Relaxed surfaces of WSn3O6 (P63)

Miller indices refer to the conventional cell with roughly a = 9.1 Å, c = 4.7 Å. A slab's termination, or an adsorbate's site, needn't be the most stable one. Unless it was free, the lattice is the bulk crystal's, which may come from another functional.

A (10-10) slab (24 O, 12 Sn and 4 W atoms), relaxed in r2SCAN+rVV10:
40
Lattice="4.8496 0 0 0 9.0562 0 0 0 29.7392" pbc="T T F"
Sn 3.277 6.337 7.953
O 2.675 4.368 8.209
O 0.346 5.727 8.434
O 0.323 2.929 8.705
W 1.188 4.328 9.31
Sn 3.407 1.734 9.387
Sn 1.024 7.954 9.905
O 2.49 6.3 10.032
O 2.312 3.172 10.585
O 2.573 0.037 10.725
O 0.305 4.722 10.921
O 4.731 1.335 11.213
O 4.782 7.594 11.676
Sn 3.518 5.781 11.858
W 3.595 0.107 12.306
Sn 1.026 2.852 12.295
O 2.606 1.466 13.015
O 2.595 7.786 13.019
O 4.714 0.257 13.929
Sn 1.007 7.531 14.429
Sn 3.432 1.525 15.31
O 2.29 8.799 15.811
O 0.171 1.27 16.72
O 0.181 7.59 16.725
Sn 3.451 6.205 17.444
W 1.17 8.949 17.433
Sn 1.093 3.275 17.881
O 2.357 1.462 18.063
O 2.307 7.721 18.526
O 2.73 4.334 18.818
O 0.149 9.019 19.014
O 4.736 5.884 19.154
O 0.065 2.756 19.707
Sn 3.449 1.102 19.835
W 3.613 4.728 20.429
Sn 0.982 7.322 20.352
O 2.748 6.128 21.034
O 2.771 3.33 21.305
O 0.25 4.688 21.53
Sn 0.852 2.719 21.786

A (11-20) slab (36 O, 18 Sn and 6 W atoms), relaxed in r2SCAN+rVV10:
60
Lattice="4.8496 0 0 0 15.6857 0 0 0 29.2385" pbc="T T F"
Sn 0.823 13.713 7.699
O 2.741 13.508 8.446
Sn 3.448 0.426 8.452
O 0.285 1.747 8.499
O 2.663 3.217 8.759
O 0.209 12.17 8.937
Sn 3.263 5.045 9.542
O 0.048 14.766 9.486
O 0.342 4.285 9.643
W 1.185 2.644 9.732
W 3.584 12.734 9.912
O 2.698 11.23 10.069
O 2.36 0.998 10.198
O 2.705 13.885 11.106
Sn 0.941 10.501 11.219
O 0.327 2.15 11.3
O 2.469 3.923 11.295
Sn 1.102 15.298 11.31
O 4.702 12.349 11.58
Sn 1.006 5.441 12.063
Sn 3.511 2.515 12.593
O 2.28 11.087 13.016
Sn 3.397 8.134 13.143
O 0.171 9.627 13.241
Sn 3.445 12.931 13.248
O 2.551 5.954 13.345
O 4.746 4.206 13.378
O 4.711 6.856 14.392
W 1.151 10.527 14.517
O 0.151 12.044 14.529
O 2.576 3.642 14.709
W 3.576 5.159 14.721
O 2.286 8.83 14.846
O 0.126 9.732 15.893
O 2.321 11.48 15.86
Sn 1.02 2.755 15.991
O 2.595 6.059 15.997
Sn 0.972 7.552 16.096
O 4.705 4.598 16.222
Sn 1.087 13.171 16.646
Sn 3.431 10.245 17.175
O 2.277 3.337 17.659
Sn 3.527 0.388 17.928
O 0.044 11.763 17.944
O 2.752 13.535 17.938
Sn 3.366 5.185 18.019
O 0.28 1.801 18.133
O 4.785 14.687 19.04
O 0.273 4.456 19.169
W 1.159 2.952 19.327
W 3.61 13.042 19.507
O 2.767 11.4 19.596
Sn 0.838 10.641 19.696
O 2.473 0.919 19.752
O 2.634 3.516 20.302
O 0.239 12.469 20.48
O 2.71 13.938 20.74
O 0.317 2.178 20.792
Sn 1.024 15.26 20.786
Sn 3.248 1.973 21.54

A (10-11) slab (36 O, 18 Sn and 6 W atoms), relaxed in r2SCAN+rVV10 with the first 22 atoms held:
60
Lattice="9.0562 0 0 4.5281 9.2211 0 0 0 26.8475" pbc="T T F"
O 5.843 0.697 11.228
O 9.094 0.817 11.495
Sn 7.249 2.301 11.552
Sn 6.037 5.947 12.149
O 5.891 3.627 12.608
O 3.203 3.683 12.573
O 5.854 8.029 12.737
O 12.221 8.085 12.702
Sn 3.316 0.079 12.926
W 9.056 0.02 13.159
O 7.741 1.49 13.589
O 1.544 1.152 13.797
O 4.49 1.675 13.815
Sn 10.269 3.285 13.794
W 4.528 3.519 13.846
O 4.757 5.522 13.946
Sn 12.075 6.638 14.572
O 4.299 8.436 14.995
O 2.984 3.584 15.144
Sn 6.335 1.062 15.169
O 5.843 3.247 15.353
O 9.094 3.367 15.619
O 4.208 7.877 7.616
Sn 11.085 8.363 7.825
Sn 5.491 4.008 8.023
Sn 7.551 7.775 8.227
O 3.795 5.3 8.342
O 3.285 0.855 8.414
O 6.073 1.104 8.54
O 6.204 5.872 8.786
W 4.535 6.846 9.069
O 5.939 8.177 9.612
O 9.16 8.278 9.583
W 4.612 1.019 9.679
O 11.918 7.751 9.686
Sn 1.254 1.108 9.779
O 4.652 2.995 9.771
Sn 2.98 4.244 10.557
O 4.304 5.944 10.865
O 3.072 1.069 10.998
Sn 10.589 7.666 11.397
Sn 7.226 4.903 15.702
Sn 6.067 8.449 16.227
O 3.134 6.162 16.637
O 5.771 6.27 16.614
O 7.695 1.394 16.793
O 1.36 1.397 16.899
Sn 3.416 2.776 17.097
W 9.187 2.637 17.352
O 7.72 4.121 17.637
Sn 10.492 5.979 17.837
O 10.66 3.819 17.852
O 4.724 8.19 17.941
O 4.658 4.279 17.987
W 4.62 6.233 18.15
Sn 7.622 0.218 18.563
O 8.726 1.966 19.027
O 12.128 6.298 19.147
Sn 6.397 3.906 19.24
O 5.909 6.006 19.397
